Relaxed structures: FeAu

The crystal structure of FeAu was changed from P4/mmm to CuPt type or CsCl type. The composition was held, and the atoms and the lattice relaxed within each structure's symmetry.

FeAu (P4/mmm), spin-polarized, unstable to distortion according to a learned potential, relaxed in r2SCAN (VASP):
{"group": "P4/mmm", "cell": {"a": 2.779, "c": 3.896}, "sites": [["Au", "1d", 0.5, 0.5, 0.5], ["Fe", "1a", 0, 0, 0]]}

FeAu (P4/mmm), spin-polarized, unstable to distortion according to a learned potential, relaxed in PBEsol (VASP):
{"group": "P4/mmm", "cell": {"a": 2.738, "c": 3.847}, "sites": [["Au", "1d", 0.5, 0.5, 0.5], ["Fe", "1a", 0, 0, 0]]}

FeAu (P4/mmm), spin-polarized, unstable to distortion according to a learned potential, relaxed in GAM (VASP):
{"group": "P4/mmm", "cell": {"a": 2.827, "c": 3.98}, "sites": [["Au", "1d", 0.5, 0.5, 0.5], ["Fe", "1a", 0, 0, 0]]}

FeAu (R-3m), spin-polarized, unstable to distortion according to a learned potential, relaxed in r2SCAN (VASP):
{"group": "R-3m", "cell": {"a": 2.793, "c": 13.451}, "sites": [["Au", "3b", 0, 0, 0.5], ["Fe", "3a", 0, 0, 0]]}

FeAu (R-3m), spin-polarized, unstable to distortion according to a learned potential, relaxed in PBEsol (VASP):
{"group": "R-3m", "cell": {"a": 2.759, "c": 13.225}, "sites": [["Au", "3b", 0, 0, 0.5], ["Fe", "3a", 0, 0, 0]]}

FeAu (R-3m), spin-polarized, unstable to distortion according to a learned potential, relaxed in GAM (VASP):
{"group": "R-3m", "cell": {"a": 2.835, "c": 13.794}, "sites": [["Au", "3b", 0, 0, 0.5], ["Fe", "3a", 0, 0, 0]]}

FeAu (Pm-3m), spin-polarized, not the ground state, unstable to distortion according to a learned potential, relaxed in r2SCAN (VASP) (doubtful):
{"group": "Pm-3m", "cell": {"a": 3.129}, "sites": [["Au", "1b", 0.5, 0.5, 0.5], ["Fe", "1a", 0, 0, 0]]}

FeAu (Pm-3m), spin-polarized, not the ground state, unstable to distortion according to a learned potential, relaxed in PBEsol (VASP):
{"group": "Pm-3m", "cell": {"a": 3.074}, "sites": [["Au", "1b", 0.5, 0.5, 0.5], ["Fe", "1a", 0, 0, 0]]}

FeAu (Pm-3m), spin-polarized, not the ground state, unstable to distortion according to a learned potential, relaxed in GAM (VASP):
{"group": "Pm-3m", "cell": {"a": 3.18}, "sites": [["Au", "1b", 0.5, 0.5, 0.5], ["Fe", "1a", 0, 0, 0]]}
